Relaxed structures: amorphous Si46Al33B21 oxynitride with 45% N

A learned potential made each cell by melting and quenching, and DFT then relaxed it at 0 K.

A cell of the glass, with its volume free (Al13B9N26O32Si19), relaxed in r2SCAN+rVV10:
99
Lattice="10.4927 0 0 0 10.4927 0 0 0 10.4927" pbc="T T T"
N 2.273 4.236 0.222
O 7.97 5.29 0.154
Si 5.311 8.105 0.228
Si 3.505 3.127 0.408
Si 0.627 4.108 0.378
O 7.26 9.809 0.351
N 3.269 1.484 0.991
O 5.893 1.483 1.039
N 0.432 0.699 1.141
N 5.952 6.862 1.144
Al 7.55 0.812 1.247
Al 6.434 3.288 1.166
O 4.683 3.944 1.25
N 4.695 9.404 1.186
Si 9.819 8.246 1.341
Si 7.356 6.058 1.457
Si 4.665 0.566 1.602
O 0.633 7.217 1.585
Si 3.303 8.337 1.555
Si 1.958 0.637 1.748
O 7.97 2.541 1.675
N 10.426 4.322 1.926
O 2.233 9.502 1.93
Al 4.799 5.726 2.012
N 8.784 6.879 2.109
B 10.063 0.441 2.287
N 9.441 9.601 2.343
N 6.606 4.821 2.45
Si 10.431 5.941 2.398
N 3.557 7.038 2.616
Al 9.255 3.059 2.804
O 7.342 0.026 3.052
N 4.684 0.772 3.295
N 9.808 1.415 3.266
B 8.357 9.585 3.319
O 2.004 1.145 3.381
Si 8.771 7.039 3.94
O 8.479 3.875 4.137
Si 7.087 4.667 4.131
N 10.31 6.291 4.057
Si 3.448 1.412 4.206
Al 5.948 10.354 4.2
O 3.639 3.024 4.323
Al 4.062 7.483 4.327
N 8.253 8.604 4.327
N 5.479 8.632 4.452
Al 0.487 1.296 4.593
N 7.383 6.29 4.602
O 5.927 3.918 4.995
Si 6.813 7.853 5.091
N 4.136 5.872 5.173
O 1.045 2.745 5.318
Si 4.322 4.22 5.257
B 0.195 6.025 5.434
O 3.282 0.471 5.536
O 0.274 10.483 5.626
O 2.974 8.149 5.72
O 6.495 0.431 6.034
N 1.324 5.384 5.982
O 9.72 6.617 6.256
Si 1.646 3.751 6.378
Al 2.843 6.378 6.418
Si 3.208 9.629 6.512
O 3.363 3.883 6.617
N 6.876 8.101 6.751
B 6.673 1.659 6.879
O 5.634 2.433 7.185
Si 6.21 9.597 7.174
Al 0.448 10.095 7.249
B 9.484 7.361 7.336
O 4.613 9.593 7.301
O 7.9 1.894 7.459
O 2.087 9.703 7.626
N 9.878 8.661 7.754
N 1.354 3.294 7.992
O 6.073 5.349 8.157
Al 6.778 6.931 8.17
N 2.93 6.173 8.3
Al 5.576 3.713 8.421
O 0.267 0.981 8.524
O 6.923 10.312 8.475
O 8.831 3.898 8.646
N 8.76 6.832 8.586
B 0.654 2.367 8.774
Al 2.607 4.39 8.837
Si 8.058 2.488 8.986
B 9.508 8.198 9.042
O 4.063 3.346 9.3
N 6.206 8.233 9.337
Si 9.018 5.324 9.398
B 3.175 6.942 9.354
B 6.868 9.492 9.589
O 6.683 3.07 9.718
O 8.568 1.305 10.011
O 0.04 5.359 9.953
Al 10.071 0.307 10.08
O 0.241 2.723 10.06
N 9.787 8.856 10.252
N 3.564 7.614 10.441

A cell of the glass, with its volume free (Al14B8N26O32Si19), relaxed in r2SCAN+rVV10:
99
Lattice="10.6106 0 0 0 10.6106 0 0 0 10.6106" pbc="T T T"
O 1.289 6.262 0.042
B 10.52 6.268 0.247
O 7.119 9.404 0.203
N 0.863 1.552 0.311
Al 10.375 3.234 0.251
N 4.364 5.099 0.294
Al 0.214 10.354 0.363
Al 2.556 5.21 0.576
N 1.869 9.422 0.618
Al 8.198 4.64 0.732
N 9.941 5.14 0.969
O 4.466 8.939 1.034
Si 3.445 10.19 1.067
O 6.377 6.764 1.24
N 7.1 1.401 1.274
Al 6.074 8.466 1.446
Si 5.513 5.42 1.543
N 9.396 10.293 1.505
Si 7.694 10.432 1.506
N 6.718 4.188 1.681
O 10.452 3.055 2.126
Al 1.009 1.736 2.207
Si 6.485 2.582 2.348
O 4.872 2.494 2.414
N 2.177 5.096 2.406
N 3.52 0.357 2.605
B 3.717 1.816 2.577
O 6.895 9.521 2.585
Al 10.608 4.773 2.683
N 2.537 2.568 2.782
O 4.554 5.747 2.849
Si 9.918 10.292 3.116
N 0.911 0.191 3.179
B 2.14 3.826 3.16
B 3.242 5.813 3.218
O 9.652 5.581 3.843
O 9.125 0.868 3.886
O 7.064 2.475 3.865
O 9.493 8.968 3.905
Si 2.413 10.534 3.9
O 1.2 3.969 4.196
O 2.683 8.956 4.227
O 2.939 6.381 4.408
B 6.802 1.636 4.92
O 5.556 1.043 4.968
Si 2.207 7.671 5.065
N 0.563 7.528 5.179
Si 10.015 6.249 5.265
N 2.827 0.739 5.415
Si 9.3 1.022 5.494
Si 9.874 8.681 5.468
O 10.298 2.331 5.645
Si 0.68 3.597 5.712
Si 4.466 0.394 5.948
O 7.732 1.263 5.868
N 8.84 7.338 5.906
O 0.003 4.998 6.171
N 10.021 10.232 6.272
O 6.444 3.429 6.425
O 4.681 9.494 6.389
O 2.683 7.735 6.658
N 1.965 3.254 6.796
Si 2.516 1.593 6.917
B 7.302 4.337 6.991
Al 7.571 7.257 7.136
N 6.798 5.631 7.323
N 4.271 1.451 7.372
O 8.553 3.985 7.381
Al 5.281 2.979 7.558
B 5.46 5.815 7.744
Al 4.156 8.534 7.783
O 5.034 7.059 7.873
Al 10.543 0.322 7.966
Si 1.764 7.214 7.995
O 0.224 7.606 7.975
O 9.402 1.622 8.147
O 4.645 4.65 8.105
O 2.07 5.633 8.103
N 1.676 0.964 8.263
Si 1.658 4.079 8.337
N 7.857 8.514 8.388
Si 9.319 3.178 8.545
O 5.222 9.56 8.896
N 2.714 8.211 9.018
Al 9.595 8.259 9.029
O 6.867 0.633 9.104
Al 4.924 0.806 9.127
N 0.184 3.801 9.062
Si 6.859 9.576 9.178
N 5.531 2.718 9.426
O 10.239 9.877 9.371
N 2.72 3.407 9.611
Si 4.395 3.951 9.696
Si 2.206 1.603 9.824
N 8.516 3.263 10.11
Al 7.112 2.074 10.18
B 2.259 8.709 10.16
N 3.603 0.774 10.414
O 9.712 7.263 10.432

A cell of the glass, with its volume free (Al14B9N27O32Si19), relaxed in r2SCAN+rVV10:
101
Lattice="10.4788 0 0 0 10.4788 0 0 0 10.4788" pbc="T T T"
N 8.052 2.057 0.067
O 2.741 3.001 0.096
Si 9.509 2.857 0.317
B 5.573 5.513 0.264
O 10.071 8.739 0.443
N 1.615 0.254 0.533
Al 6.349 2.631 0.502
N 5.338 4.164 0.669
O 4.661 6.479 0.786
O 6.094 8.787 0.831
O 9.107 4.321 0.933
O 8.376 6.683 1.128
Al 3.234 10.046 1.075
Si 1.797 3.144 1.422
B 0.737 0.622 1.505
N 0.268 2.119 1.557
Al 2.425 7.03 1.628
Al 10.104 5.715 1.666
Si 5.174 7.777 1.667
N 1.257 4.708 1.906
O 6.258 1.883 2.121
N 3.638 8.435 2.07
Si 10.034 8.76 2.054
N 0.565 7.354 2.456
Si 7.85 7.118 2.571
N 0.027 10.37 2.62
O 3.234 0.488 2.729
B 7.385 1.991 2.73
N 2.868 2.947 2.796
O 6.248 7.16 2.755
O 8.604 8.56 2.824
Si 10.028 1.628 3.154
B 3.581 1.746 3.261
N 8.518 2.196 3.324
Si 2.114 4.431 3.409
O 8.749 5.958 3.351
N 2.68 6.113 3.604
O 5.394 9.914 3.66
Al 3.756 9.217 3.822
Si 1.266 7.198 4.039
O 1.817 8.77 4.196
B 5.665 0.594 4.258
N 4.616 1.707 4.33
N 0.673 1.599 4.381
Al 0.833 10.243 4.537
O 5.126 5.221 4.786
N 1.412 3.957 4.882
Si 3.859 6.225 4.945
N 4.271 7.832 5.016
O 6.759 0.76 5.069
B 1.466 2.512 5.14
Al 9.059 6.142 5.061
N 0.386 6.444 5.291
O 7.862 7.374 5.472
Si 3.989 1.35 5.846
O 8.071 4.865 5.792
N 3.481 10.123 5.96
N 2.403 1.932 6.087
Al 6.233 5.049 6.071
Si 1.384 5.206 6.096
N 2.964 5.746 6.341
Si 4.314 8.672 6.448
N 0.659 10.095 6.357
B 8.054 3.71 6.623
Al 6.857 0.193 6.675
O 6.013 9.023 6.721
Si 2.077 0.345 6.822
Si 7.453 8.153 6.783
O 9.212 3.056 6.927
N 6.656 3.542 6.974
O 8.359 9.509 6.981
N 5.023 1.157 7.255
O 0.745 4.648 7.471
O 5.655 6.091 7.462
Al 10.066 9.491 7.644
O 3.844 7.982 7.827
O 7.428 1.34 7.922
Si 6.09 2.334 7.926
Al 3.807 6.21 7.878
O 7.579 7.262 8.121
Si 10.033 3.799 8.184
N 2.477 0.69 8.441
O 0.168 8.074 8.447
B 6.565 6.397 8.53
O 8.843 4.745 8.704
O 9.889 0.227 8.939
Si 4.122 0.849 8.874
O 3.706 4.944 9.067
Al 8.217 0.669 9.385
N 5.074 2.367 9.384
Al 0.978 1.072 9.452
N 0.109 2.783 9.456
O 6.916 10.019 9.556
N 6.596 5.891 9.816
Si 4.116 3.736 10.031
Si 0.442 7.654 9.965
Al 8.475 5.653 10.147
N 4.516 10.291 10.185
O 10.28 6.198 10.316
B 5.848 9.714 10.329
O 1.979 7.5 10.472

A cell of the glass, with its volume free (Al13B9N26O32Si19), relaxed in r2SCAN+rVV10:
99
Lattice="10.278 0 0 0 10.278 0 0 0 10.278" pbc="T T T"
Si 0.773 2.238 0.113
N 7.797 1.336 0.294
N 7.993 6.615 0.275
N 4.517 1.824 0.445
Al 7.061 2.97 0.511
Al 1.805 9.827 0.535
O 0.372 7.369 0.668
B 7.236 5.589 1.035
O 0.376 3.509 1.142
N 5.603 9.627 1.109
Si 9.085 7.57 1.221
O 8.668 9.087 1.155
N 1.037 0.967 1.269
O 7.932 4.393 1.372
Al 2.05 7.205 1.408
N 5.853 5.772 1.456
Al 7.351 10.18 1.466
O 2.695 8.855 1.787
Si 4.813 2.325 2.103
O 6.41 2.629 2.161
Al 4.318 9.541 2.382
B 0.287 3.598 2.537
O 9.173 6.988 2.731
N 4.17 3.727 2.869
Si 5.264 5.198 2.948
N 1.615 6.255 2.857
Si 0.897 1.007 2.994
O 4.271 1.058 3.012
Al 7.852 3.738 3.105
O 0.889 2.633 3.331
N 7.305 0.173 3.401
O 9.742 0.332 3.416
N 9.784 4.465 3.43
Si 0.018 6.107 3.512
B 8.515 0.921 3.617
B 2.711 5.788 3.585
N 4.098 6.354 3.561
O 8.556 2.277 3.887
N 6.559 4.745 3.929
B 3.458 3.702 4.116
N 4.838 9.105 4.108
N 1.961 0.479 4.196
O 2.573 4.671 4.41
Si 6.285 9.962 4.629
Si 4.18 7.647 4.676
Al 3.738 0.907 4.8
O 0.17 6.756 4.998
O 2.632 7.83 5.11
O 3.787 2.839 5.23
Al 9.888 3.361 5.19
Si 7.051 4.806 5.529
O 5.562 0.88 5.635
Si 1.295 0.327 5.779
O 8.352 3.945 5.752
O 7.371 6.399 5.812
O 6.995 9.024 5.756
Si 1.188 7.647 5.9
O 4.985 7.272 6.137
N 0.322 1.691 6.35
N 0.546 9.165 6.309
O 0.594 4.263 6.378
N 2.96 0.396 6.455
Si 6.643 7.642 6.48
Si 4.239 3.662 6.69
N 5.865 4.196 6.672
N 3.234 4.882 7.126
B 3.395 9.584 7.052
Si 1.557 5.078 7.298
N 1.614 6.794 7.32
Al 5.9 1.354 7.4
B 0.115 1.969 7.647
Al 3.744 6.673 7.609
O 7.484 1.88 7.829
O 4.319 2.473 7.908
N 3.591 8.555 7.877
O 7.05 7.8 8.033
Al 10.124 9.085 8.011
O 7.829 5.359 8.2
Si 6.324 4.743 8.255
O 9.585 7.397 8.513
O 8.801 9.999 8.504
O 5.547 0.215 8.642
O 5.194 6.042 8.595
Si 8.086 6.824 8.863
B 2.759 9.121 8.91
Si 8.388 1.182 9.005
N 9.983 2.058 8.963
O 1.231 4.992 9.004
Al 1.026 7.051 9.173
N 1.359 9.028 9.176
O 2.126 2.198 9.435
Si 3.668 2.749 9.56
N 6.052 3.916 9.643
B 2.422 5.208 9.814
O 3.364 9.975 9.854
Si 4.974 0.227 10.129
N 2.696 6.594 10.082
N 3.398 4.276 10.164
Al 4.878 5.33 10.245

A cell of the glass, with its volume free (Al14B8N26O32Si19), relaxed in r2SCAN+rVV10:
99
Lattice="10.2669 0 0 0 10.2669 0 0 0 10.2669" pbc="T T T"
N 5.49 0.839 0.015
N 4.959 3.516 0.227
O 9.393 7.698 0.332
N 2.662 1.499 0.39
Si 1.198 2.469 0.567
Al 7.903 8.69 0.621
Si 1.93 5.819 0.863
Si 5.485 9.68 0.917
N 1.545 4.092 0.975
O 8.041 1.549 1.148
B 6.728 5.901 1.135
N 9.201 4.04 1.416
N 3.889 9.248 1.424
B 0.289 4.635 1.546
Si 2.672 0.211 1.55
B 5.135 3.964 1.595
O 7.534 6.862 1.626
N 3.322 6.201 1.73
O 1.254 9.692 1.681
N 0.496 5.995 1.811
O 0.289 1.913 1.894
Si 8.987 2.427 2.028
O 6.407 4.76 1.951
N 6.837 9.524 1.99
Al 9.266 6.891 2.164
Si 3.678 7.758 2.371
O 4.379 3.752 2.66
O 2.855 1.021 2.956
O 9.668 8.38 2.965
Si 0.85 9.03 3.136
Al 3.095 4.86 3.163
N 5.137 7.688 3.28
O 2.251 8.063 3.31
O 7.997 2.767 3.407
Al 7.468 4.521 3.462
Si 6.208 9.023 3.465
O 8.707 5.825 3.659
O 1.763 4.036 3.82
N 5.658 0.151 4.338
Si 2.039 1.104 4.342
Al 7.095 1.419 4.545
O 3.407 6.025 4.498
N 0.994 9.981 4.547
B 0.813 3.536 4.615
Al 5.102 6.41 4.587
O 7.357 8.411 4.63
O 6.275 5.027 4.715
N 8.57 0.355 4.822
N 0.736 2.124 4.772
Si 9.692 5.892 5.008
O 0.621 6.934 5.022
Al 2.329 7.354 5.112
O 10.102 4.352 5.16
B 8.251 9.332 5.257
Si 10.141 0.768 5.434
O 3.26 1.176 5.421
O 3.515 8.804 5.405
Si 4.368 10.249 5.429
N 6.816 2.475 5.977
O 4.085 3.875 6.039
Al 5.762 3.905 6.11
O 5.419 7.225 6.102
N 8.669 6.356 6.358
Al 7.109 7.539 6.381
N 8.584 8.843 6.601
O 2.574 7.113 6.937
B 9.251 7.611 6.996
Al 4.148 8.195 7.034
B 7.745 2.344 7.055
N 4.788 10.038 7.126
N 10.194 0.837 7.164
O 1.438 3.176 7.332
N 8.857 3.232 7.325
Al 3.125 3.499 7.406
Al 8.359 4.958 7.586
B 4.492 0.91 7.761
Si 0.085 2.451 7.792
O 6.4 4.571 7.782
Al 8.804 10.176 7.949
O 7.561 1.269 7.999
O 6.972 7.403 8.114
O 10.049 7.68 8.068
N 4.104 2.087 8.295
Si 2.88 6.43 8.447
O 3.316 4.884 8.47
N 4.228 7.443 8.717
N 9.244 5.339 9.158
Si 5.796 7.242 9.191
Si 6.111 4.288 9.422
Si 10.146 6.776 9.446
N 10.251 2.561 9.552
N 1.593 6.583 9.621
O 8.271 9.915 9.628
O 7.472 3.338 9.733
Al 7.323 1.248 9.856
Si 9.103 3.834 9.934
Si 4.241 1.978 10.019
N 6.195 5.843 10.098
O 6.151 8.464 10.219

A cell of the glass, with its volume free (Al13B9N26O32Si19), relaxed in r2SCAN+rVV10:
99
Lattice="10.3231 0 0 0 10.3231 0 0 0 10.3231" pbc="T T T"
O 9.886 8.528 0.105
B 7.095 2.56 0.291
O 9.859 3.666 0.336
O 7.436 1.291 0.425
B 5.973 8.174 0.447
O 4.139 2.669 0.457
Si 0.443 7.242 0.511
N 7.132 8.965 0.496
N 3.074 10.29 0.488
Si 2.878 1.677 0.758
B 0.679 3.027 0.79
O 7.787 5.353 1.136
Si 6.263 4.839 1.304
O 4.922 8.239 1.333
Si 7.268 0.024 1.459
O 6.378 3.137 1.468
O 1.688 8.029 1.537
N 10.285 6.295 1.88
Si 2.419 9.472 1.855
O 0.979 3.133 2.103
O 8.683 0.03 2.243
Si 8.906 5.44 2.335
O 1.165 0.138 2.388
N 5.822 0.319 2.351
O 3.224 1.71 2.384
Al 5.077 1.984 2.474
O 5.716 5.465 2.703
Si 5.086 9.127 2.715
Al 0.856 7.333 3.096
Si 9.975 10.137 3.149
Al 1.56 1.958 3.216
N 3.429 9.273 3.252
N 9.03 4.141 3.527
N 8.14 6.337 3.706
N 6.027 8.185 3.736
O 10.181 1.391 3.823
Si 6.4 6.495 3.818
N 10.112 8.649 3.885
O 7.676 1.841 4.189
O 5.086 2.456 4.241
Si 9.072 2.609 4.31
O 2.139 7.121 4.258
B 8.869 5.255 4.505
O 2.335 2.628 4.587
Si 2.89 8.452 4.72
Al 9.267 7.485 5.122
Al 6.392 1.443 5.259
Si 3.76 2.792 5.269
N 5.778 6.41 5.396
Si 5.936 8.34 5.482
N 9.583 5.671 5.628
O 1.859 9.545 5.632
O 6.201 10.043 5.676
O 9.533 2.872 5.824
O 7.759 8.041 5.901
N 4.098 8.549 5.952
N 3.897 4.284 6.101
B 0.479 9.331 6.198
O 10.085 0.105 6.433
N 4.044 1.528 6.375
Si 5.339 5.227 6.519
O 0.139 8.041 6.513
Al 0.021 4.226 6.618
Al 3.259 10.223 6.645
O 6.63 4.247 6.81
N 7.055 1.653 7.031
O 1.609 3.006 7.169
Si 2.606 4.346 7.258
N 1.439 5.566 7.29
B 7.587 7.766 7.272
Al 8.867 0.977 7.384
O 6.178 8.341 7.399
Al 4.448 7.712 7.638
Al 6.42 10.229 7.579
B 4.529 1.63 7.719
Al 10.115 6.568 7.801
Si 6.61 3.047 7.926
N 4.917 6.009 7.959
O 9.48 4.63 8.144
O 2.185 0.303 8.187
N 8.423 7.29 8.235
N 4.689 0.255 8.31
O 8.021 9.98 8.322
N 4.954 2.85 8.381
Al 1.177 1.82 8.487
N 9.735 1.979 8.546
B 1.763 5.59 8.777
O 3.354 8.344 8.821
N 2.823 4.558 8.985
Si 9.174 3.407 9.187
Si 3.359 9.894 9.188
B 5.372 6.098 9.315
N 7.445 3.324 9.427
N 0.913 6.494 9.434
Al 8.416 8.649 9.492
Si 4.225 3.835 9.586
O 5.846 7.303 9.721
N 1.541 2.218 10.269
N 5.266 5.016 10.268
